Relaxed structures: P63/mcm Ta5N6(10-10) on Fm-3m Cu(100)

1 cell of Ta5N6(10-10) on 8 of Cu(100), with [1-210] along [011]; the film is strained by −2.5% and −3.0% in the plane and +2.2% along its normal. The learned potential PET-MAD placed the film on the substrate, for up to three pairs of terminations. DFT then relaxed up to 6 Å on each side of the interface, with the rest of the substrate held and the rest of the film rigid, and the same atoms of each slab alone.

The interface (56 Cu, 36 N and 30 Ta atoms), relaxed in r2SCAN+rVV10:
122
Lattice="5.0479 0 0 0 10.0957 0 0 0 38.4" pbc="T T F"
Cu 0 2.523 6.838
Cu 2.524 2.523 6.838
Cu 0 5.047 6.838
Cu 2.524 5.047 6.838
Cu 0 7.571 6.838
Cu 2.524 7.571 6.838
Cu 0 10.095 6.838
Cu 2.524 10.095 6.838
Cu 1.261 1.261 8.556
Cu 3.785 1.261 8.556
Cu 1.261 3.784 8.556
Cu 3.785 3.784 8.556
Cu 1.261 6.308 8.556
Cu 3.785 6.308 8.556
Cu 1.261 8.832 8.556
Cu 3.785 8.832 8.556
Cu 0.001 0.001 10.334
Cu 2.525 0.001 10.334
Cu 0.001 2.525 10.334
Cu 2.525 2.525 10.334
Cu 0.001 5.049 10.334
Cu 2.525 5.049 10.334
Cu 0.001 7.573 10.334
Cu 2.525 7.573 10.334
Cu 1.262 1.262 12.088
Cu 3.786 1.262 12.088
Cu 1.262 3.786 12.088
Cu 3.786 3.786 12.088
Cu 1.262 6.31 12.088
Cu 3.786 6.31 12.088
Cu 1.262 8.834 12.088
Cu 3.786 8.834 12.088
Cu 2.56 0.011 13.849
Cu 5.012 2.513 13.849
Cu 5.012 5.059 13.849
Cu 2.56 7.561 13.849
Cu 2.494 2.537 13.866
Cu 2.494 5.035 13.866
Cu 0.03 7.584 13.866
Cu 0.03 10.083 13.866
Cu 1.262 1.262 15.618
Cu 3.786 1.262 15.649
Cu 1.102 3.786 15.64
Cu 1.262 6.31 15.618
Cu 3.786 6.31 15.649
Cu 1.423 8.834 15.64
Cu 3.685 3.786 15.661
Cu 3.887 8.834 15.661
Cu 2.318 2.529 17.373
Cu 2.318 5.043 17.373
Cu 0.207 7.577 17.373
Cu 0.207 10.091 17.373
Cu 2.735 0.011 17.506
Cu 4.838 2.513 17.506
Cu 4.838 5.059 17.506
Cu 2.734 7.561 17.506
Ta 1.262 1.262 19.445
Ta 1.262 6.31 19.445
N 2.913 0.051 19.594
N 4.659 2.473 19.595
Ta 3.054 3.786 19.568
N 4.66 5.099 19.594
N 2.913 7.521 19.595
Ta 4.519 8.834 19.568
N 0.421 0.044 21.046
Ta 3.786 1.262 21.035
N 2.103 2.48 21.046
N 2.103 5.092 21.046
Ta 3.787 6.31 21.034
N 0.421 7.528 21.046
Ta 0.458 3.786 21.136
Ta 2.066 8.834 21.137
N 2.954 0.053 22.611
N 4.618 2.471 22.612
Ta 2.89 3.786 22.609
N 4.619 5.1 22.61
N 2.956 7.519 22.612
Ta 4.683 8.834 22.609
Ta 3.785 1.261 24.056
Ta 0.428 3.787 24.095
N 2.103 5.102 24.149
Ta 3.787 6.308 24.056
Ta 2.097 8.834 24.096
N 0.421 0.055 24.151
N 2.104 2.47 24.153
N 0.421 7.517 24.153
N 2.953 0.051 25.632
N 4.622 2.477 25.625
N 4.619 5.096 25.633
N 2.954 7.521 25.625
Ta 1.261 1.26 25.655
Ta 2.949 3.788 25.692
Ta 1.264 6.307 25.652
Ta 4.625 8.834 25.692
N 0.435 0.059 27.171
N 2.088 2.463 27.166
Ta 0.383 3.787 27.166
N 2.09 5.109 27.171
N 0.439 7.51 27.167
Ta 2.144 8.833 27.163
Ta 2.977 3.783 28.626
Ta 4.597 8.831 28.623
N 2.928 0.041 28.706
Ta 1.263 1.266 28.701
N 4.644 2.479 28.704
N 4.645 5.089 28.708
Ta 1.266 6.311 28.703
N 2.93 7.527 28.704
N 0.419 0.037 30.248
Ta 0.438 3.784 30.244
Ta 2.088 8.834 30.242
N 2.107 2.483 30.255
N 2.104 5.083 30.254
N 0.42 7.531 30.252
Ta 3.788 1.263 30.378
Ta 3.785 6.306 30.378
Ta 3.073 3.784 31.633
Ta 4.496 8.832 31.627
N 3.028 0.017 31.663
N 4.544 2.504 31.669
N 4.542 5.064 31.668
N 3.031 7.551 31.665

The strained slab of P63/mcm Ta5N6(10-10) alone (36 N and 30 Ta atoms), relaxed in r2SCAN+rVV10:
66
Lattice="5.0479 0 0 0 10.0957 0 0 0 25.6" pbc="T T F"
N 2.913 0.072 6.705
N 4.661 2.453 6.706
N 4.661 5.12 6.705
N 2.913 7.501 6.706
Ta 1.263 1.262 6.773
Ta 1.262 6.311 6.774
Ta 3.107 3.786 6.858
Ta 4.467 8.835 6.858
Ta 3.786 1.262 8.21
Ta 3.787 6.31 8.209
N 0.451 0.064 8.296
N 2.074 2.461 8.296
Ta 0.46 3.786 8.302
N 2.075 5.111 8.296
N 0.452 7.509 8.296
Ta 2.066 8.834 8.303
N 2.962 0.052 9.8
N 4.61 2.472 9.802
Ta 2.886 3.786 9.826
N 4.612 5.099 9.799
N 2.964 7.52 9.802
Ta 4.688 8.834 9.826
Ta 3.785 1.261 11.257
Ta 0.423 3.787 11.292
Ta 3.789 6.308 11.256
Ta 2.102 8.834 11.292
N 0.423 0.054 11.353
N 2.102 2.471 11.355
N 2.103 5.102 11.352
N 0.423 7.519 11.354
N 2.953 0.051 12.831
N 4.622 2.477 12.824
N 4.619 5.096 12.832
N 2.953 7.521 12.824
Ta 1.261 1.26 12.854
Ta 2.949 3.788 12.891
Ta 1.264 6.307 12.851
Ta 4.624 8.834 12.891
N 0.435 0.059 14.37
N 2.088 2.463 14.364
Ta 0.383 3.787 14.364
N 2.09 5.109 14.37
N 0.439 7.51 14.366
Ta 2.144 8.833 14.362
Ta 2.977 3.783 15.824
Ta 4.596 8.831 15.822
N 2.927 0.041 15.904
Ta 1.263 1.266 15.9
N 4.643 2.479 15.902
N 4.645 5.089 15.906
Ta 1.266 6.311 15.902
N 2.93 7.527 15.903
N 0.419 0.037 17.447
Ta 0.438 3.784 17.443
Ta 2.087 8.834 17.441
N 2.106 2.483 17.453
N 2.104 5.083 17.453
N 0.42 7.531 17.451
Ta 3.787 1.263 17.577
Ta 3.785 6.306 17.577
Ta 3.073 3.784 18.832
Ta 4.495 8.832 18.825
N 3.028 0.017 18.861
N 4.543 2.504 18.867
N 4.542 5.064 18.866
N 3.031 7.551 18.864

The interface (56 Cu, 36 N and 30 Ta atoms), relaxed in r2SCAN+rVV10:
122
Lattice="5.0479 0 0 0 10.0957 0 0 0 40.32" pbc="T T F"
Cu 0 2.523 7.414
Cu 2.524 2.523 7.414
Cu 0 5.047 7.414
Cu 2.524 5.047 7.414
Cu 0 7.571 7.414
Cu 2.524 7.571 7.414
Cu 0 10.095 7.414
Cu 2.524 10.095 7.414
Cu 1.261 1.261 9.132
Cu 3.785 1.261 9.132
Cu 1.261 3.784 9.132
Cu 3.785 3.784 9.132
Cu 1.261 6.308 9.132
Cu 3.785 6.308 9.132
Cu 1.261 8.832 9.132
Cu 3.785 8.832 9.132
Cu 0.001 0.001 10.91
Cu 2.525 0.001 10.91
Cu 0.001 2.525 10.91
Cu 2.525 2.525 10.91
Cu 0.001 5.049 10.91
Cu 2.525 5.049 10.91
Cu 0.001 7.573 10.91
Cu 2.525 7.573 10.91
Cu 1.262 1.262 12.664
Cu 3.786 1.262 12.664
Cu 1.262 3.786 12.664
Cu 3.786 3.786 12.664
Cu 1.262 6.31 12.664
Cu 3.786 6.31 12.664
Cu 1.262 8.834 12.664
Cu 3.786 8.834 12.664
Cu 0.002 0.006 14.416
Cu 2.522 0.02 14.386
Cu 0.022 2.515 14.402
Cu 2.545 2.52 14.394
Cu 2.531 5.061 14.451
Cu 5.027 5.056 14.455
Cu 2.499 7.536 14.469
Cu 5.025 7.554 14.5
Cu 1.308 3.714 16.142
Cu 3.698 8.897 16.146
Cu 1.331 1.308 16.232
Cu 3.822 1.299 16.163
Cu 3.798 3.724 16.181
Cu 1.282 8.929 16.177
Cu 1.195 6.218 16.28
Cu 3.729 6.232 16.435
Cu 4.946 7.859 17.744
Cu 2.579 0.141 18.022
Cu 0.115 0.284 17.983
Cu 0.102 4.487 18.025
Cu 2.503 4.726 18.046
Cu 2.322 7.51 18.062
Cu 3.854 2.49 18.43
Cu 1.394 2.423 18.525
N 3.921 10 19.416
Ta 4.12 6.205 19.532
N 0.694 7.487 19.485
Ta 4.917 3.652 20.641
Ta 4.892 8.931 20.637
Ta 3.105 1.218 20.777
N 1.512 2.498 20.885
N 3.241 4.909 20.935
Ta 1.557 6.195 20.865
N 3.292 7.522 20.94
N 1.539 9.944 21.029
N 4.08 2.467 22.281
Ta 2.406 3.706 22.338
N 4.055 9.986 22.317
N 0.719 4.879 22.361
N 0.739 7.509 22.37
Ta 2.415 8.672 22.374
Ta 0.688 1.18 22.457
Ta 4.127 6.201 22.478
Ta 3.297 1.165 23.893
N 1.588 2.486 23.92
N 3.223 4.875 23.937
Ta 1.511 6.196 23.929
N 3.238 7.521 23.943
N 1.597 9.935 23.924
Ta 0.716 1.157 25.391
N 4.092 2.465 25.45
Ta 2.402 3.677 25.426
Ta 4.088 6.206 25.39
N 0.71 7.516 25.448
Ta 2.403 8.724 25.429
N 0.714 4.893 25.458
N 4.091 9.943 25.456
N 1.568 2.469 26.946
N 3.237 4.895 26.94
N 3.234 7.513 26.947
N 1.569 9.939 26.94
Ta 3.239 1.156 27.007
Ta 4.924 3.677 26.969
Ta 1.564 6.206 27.007
Ta 4.927 8.725 26.966
N 4.075 2.467 28.448
Ta 0.768 1.156 28.459
N 0.685 4.882 28.491
Ta 4.042 6.207 28.491
N 0.689 7.534 28.487
N 4.106 9.938 28.47
Ta 3.227 1.185 29.917
Ta 1.602 6.219 29.943
N 1.57 2.461 30.008
Ta 4.941 3.597 30.008
N 1.587 9.935 30.002
N 3.292 4.913 30.137
N 3.255 7.498 30.097
Ta 4.89 8.747 30.063
N 0.751 4.864 31.407
Ta 0.733 1.193 31.498
Ta 2.336 8.801 31.467
N 4.039 2.495 31.567
Ta 4.263 6.196 31.569
N 0.777 7.556 31.563
N 4.149 9.944 31.593
Ta 2.433 3.939 31.919
Ta 3.175 1.15 32.853
N 3.256 5.271 32.948
N 1.679 2.368 32.972

The strained slab of P63/mcm Ta5N6(10-10) alone (36 N and 30 Ta atoms), relaxed in r2SCAN+rVV10:
66
Lattice="5.0479 0 0 0 10.0957 0 0 0 26.88" pbc="T T F"
N 4.054 0.206 6.69
N 0.597 7.43 6.654
Ta 4.146 6.203 6.787
Ta 4.884 8.992 7.724
Ta 3.101 1.186 8.054
N 1.449 2.47 8.059
Ta 4.961 3.733 8.128
N 3.177 4.902 8.123
Ta 1.51 6.236 8.116
N 3.292 7.533 8.111
N 1.518 9.933 8.277
N 4.032 9.979 9.522
N 4.108 2.457 9.607
Ta 2.424 3.64 9.577
N 0.701 4.895 9.621
N 0.704 7.519 9.616
Ta 2.391 8.653 9.602
Ta 0.671 1.17 9.716
Ta 4.084 6.215 9.697
Ta 3.283 1.147 11.159
N 1.576 2.472 11.167
N 3.193 4.88 11.164
Ta 1.495 6.196 11.17
N 3.227 7.519 11.183
N 1.586 9.914 11.156
Ta 0.706 1.146 12.634
Ta 4.077 6.195 12.633
N 4.082 2.454 12.693
Ta 2.391 3.666 12.669
N 0.704 4.882 12.701
N 0.699 7.505 12.691
Ta 2.393 8.713 12.672
N 4.08 9.932 12.7
Ta 3.229 1.145 14.25
N 1.558 2.458 14.189
Ta 4.914 3.667 14.212
N 3.227 4.885 14.183
Ta 1.553 6.195 14.25
N 3.223 7.503 14.19
Ta 4.916 8.714 14.209
N 1.558 9.928 14.183
Ta 0.757 1.145 15.702
N 4.065 2.456 15.691
N 0.674 4.871 15.734
Ta 4.031 6.196 15.734
N 0.678 7.523 15.73
N 4.095 9.927 15.713
Ta 3.216 1.174 17.16
Ta 1.591 6.208 17.186
N 1.577 9.925 17.245
N 1.559 2.45 17.251
Ta 4.93 3.586 17.251
N 3.244 7.487 17.34
Ta 4.88 8.736 17.306
N 3.282 4.902 17.38
Ta 0.723 1.182 18.741
N 0.74 4.853 18.65
Ta 2.326 8.79 18.71
N 4.028 2.484 18.81
Ta 4.253 6.185 18.812
N 0.767 7.545 18.806
N 4.138 9.933 18.837
Ta 2.422 3.928 19.162
Ta 3.165 1.139 20.096
N 1.669 2.357 20.215
N 3.246 5.26 20.191

The interface (56 Cu, 36 N and 30 Ta atoms), relaxed in r2SCAN+rVV10:
122
Lattice="5.0479 0 0 0 10.0957 0 0 0 38.4" pbc="T T F"
Cu 0 2.523 6.849
Cu 2.524 2.523 6.849
Cu 0 5.047 6.849
Cu 2.524 5.047 6.849
Cu 0 7.571 6.849
Cu 2.524 7.571 6.849
Cu 0 10.095 6.849
Cu 2.524 10.095 6.849
Cu 1.261 1.261 8.567
Cu 3.785 1.261 8.567
Cu 1.261 3.784 8.567
Cu 3.785 3.784 8.567
Cu 1.261 6.308 8.567
Cu 3.785 6.308 8.567
Cu 1.261 8.832 8.567
Cu 3.785 8.832 8.567
Cu 0.001 0.001 10.345
Cu 2.525 0.001 10.345
Cu 0.001 2.525 10.345
Cu 2.525 2.525 10.345
Cu 0.001 5.049 10.345
Cu 2.525 5.049 10.345
Cu 0.001 7.573 10.345
Cu 2.525 7.573 10.345
Cu 1.262 1.262 12.099
Cu 3.786 1.262 12.099
Cu 1.262 3.786 12.099
Cu 3.786 3.786 12.099
Cu 1.262 6.31 12.099
Cu 3.786 6.31 12.099
Cu 1.262 8.834 12.099
Cu 3.786 8.834 12.099
Cu 2.519 0.016 13.871
Cu 2.519 2.509 13.872
Cu 5.036 2.536 13.853
Cu 2.541 5.036 13.852
Cu 0.01 5.063 13.873
Cu 0.01 7.557 13.872
Cu 2.541 7.584 13.851
Cu 5.036 10.084 13.852
Cu 1.164 1.263 15.623
Cu 1.269 3.786 15.626
Cu 3.79 3.787 15.644
Cu 1.373 6.31 15.623
Cu 1.268 8.836 15.624
Cu 3.789 8.834 15.644
Cu 3.81 1.262 15.666
Cu 3.771 6.311 15.663
Cu 2.439 0.033 17.262
Cu 2.442 2.491 17.26
Cu 0.097 5.082 17.254
Cu 0.099 7.541 17.253
Cu 5.021 2.602 17.569
Cu 2.568 4.974 17.58
Cu 2.571 7.647 17.58
Cu 5.017 10.02 17.568
Ta 3.051 1.265 19.459
N 4.64 2.546 19.496
N 3.006 5.031 19.497
Ta 4.595 6.312 19.459
N 3.006 7.594 19.497
N 4.64 10.08 19.496
Ta 3.822 3.788 20.781
Ta 3.823 8.837 20.779
Ta 0.496 1.265 20.904
N 2.158 2.571 20.941
N 0.441 5.005 20.948
Ta 2.103 6.312 20.906
N 0.44 7.62 20.948
N 2.158 10.054 20.941
N 4.678 2.572 22.432
Ta 1.302 3.787 22.405
N 2.971 5.006 22.433
N 2.969 7.621 22.432
Ta 1.302 8.841 22.405
N 4.677 10.054 22.432
Ta 3.01 1.265 22.516
Ta 4.638 6.313 22.517
Ta 0.408 1.266 23.97
N 2.116 2.589 23.974
N 0.488 4.989 23.976
Ta 2.193 6.313 23.971
N 0.485 7.637 23.973
N 2.115 10.038 23.976
Ta 2.986 1.267 25.441
Ta 4.662 6.314 25.442
N 4.656 2.578 25.5
Ta 1.302 3.785 25.48
N 2.99 5.005 25.508
N 2.991 7.623 25.501
Ta 1.3 8.835 25.478
N 4.661 10.051 25.509
N 2.131 2.575 26.998
Ta 3.826 3.789 27.03
N 0.472 5.002 26.99
Ta 2.139 6.315 27.05
N 0.47 7.625 26.994
Ta 3.821 8.835 27.033
N 2.132 10.052 26.993
Ta 0.462 1.268 27.051
Ta 2.929 1.267 28.51
N 4.644 2.571 28.523
N 3.012 5.01 28.521
Ta 4.722 6.313 28.506
N 3.006 7.617 28.523
N 4.64 10.057 28.521
Ta 0.497 1.266 30.041
Ta 2.104 6.314 30.038
N 2.125 2.589 30.075
Ta 3.829 3.784 30.083
N 0.476 4.993 30.079
N 0.476 7.635 30.077
Ta 3.828 8.837 30.083
N 2.129 10.04 30.081
Ta 3.165 1.269 31.497
Ta 1.304 3.788 31.526
Ta 4.488 6.314 31.494
Ta 1.302 8.837 31.52
N 4.704 2.603 31.601
N 2.953 4.977 31.593
N 2.949 7.65 31.598
N 4.702 10.024 31.599

The strained slab of P63/mcm Ta5N6(10-10) alone (36 N and 30 Ta atoms), relaxed in r2SCAN+rVV10:
66
Lattice="5.0479 0 0 0 10.0957 0 0 0 25.6" pbc="T T F"
N 4.614 2.548 6.749
N 4.615 10.082 6.749
Ta 3.109 1.268 6.802
N 3.061 5.035 6.751
Ta 4.564 6.315 6.804
N 3.06 7.596 6.751
Ta 3.837 3.79 8.03
Ta 3.837 8.841 8.029
Ta 0.506 1.268 8.154
N 2.158 2.587 8.215
N 0.467 4.995 8.221
Ta 2.121 6.315 8.155
N 0.467 7.635 8.223
N 2.158 10.043 8.214
N 4.691 2.567 9.696
Ta 1.315 3.789 9.672
N 2.983 5.016 9.698
N 2.981 7.615 9.696
Ta 1.314 8.844 9.671
N 4.69 10.064 9.697
Ta 3.02 1.267 9.768
Ta 4.651 6.315 9.77
Ta 0.421 1.268 11.232
N 2.131 2.591 11.239
N 0.498 4.992 11.241
Ta 2.204 6.316 11.233
N 0.496 7.639 11.238
N 2.13 10.041 11.242
Ta 2.999 1.27 12.709
Ta 1.314 3.788 12.748
Ta 4.675 6.316 12.71
Ta 1.313 8.837 12.746
N 4.668 2.58 12.768
N 3.002 5.007 12.776
N 3.003 7.625 12.769
N 4.673 10.053 12.777
Ta 0.475 1.27 14.319
N 2.143 2.578 14.266
Ta 3.838 3.791 14.298
N 0.484 5.005 14.258
Ta 2.152 6.317 14.318
N 0.482 7.627 14.261
Ta 3.833 8.838 14.301
N 2.144 10.054 14.261
Ta 2.941 1.269 15.778
N 4.656 2.573 15.791
N 3.025 5.012 15.789
Ta 4.734 6.315 15.773
N 3.019 7.62 15.791
N 4.652 10.059 15.788
Ta 0.51 1.268 17.309
N 2.138 2.592 17.343
N 0.489 4.995 17.347
Ta 2.116 6.317 17.306
N 0.489 7.637 17.345
N 2.141 10.043 17.349
Ta 3.842 3.787 17.351
Ta 3.841 8.839 17.35
Ta 3.178 1.271 18.765
Ta 1.317 3.79 18.794
Ta 4.5 6.316 18.762
Ta 1.314 8.84 18.788
N 4.716 2.606 18.868
N 2.965 4.979 18.861
N 2.962 7.652 18.866
N 4.714 10.027 18.867
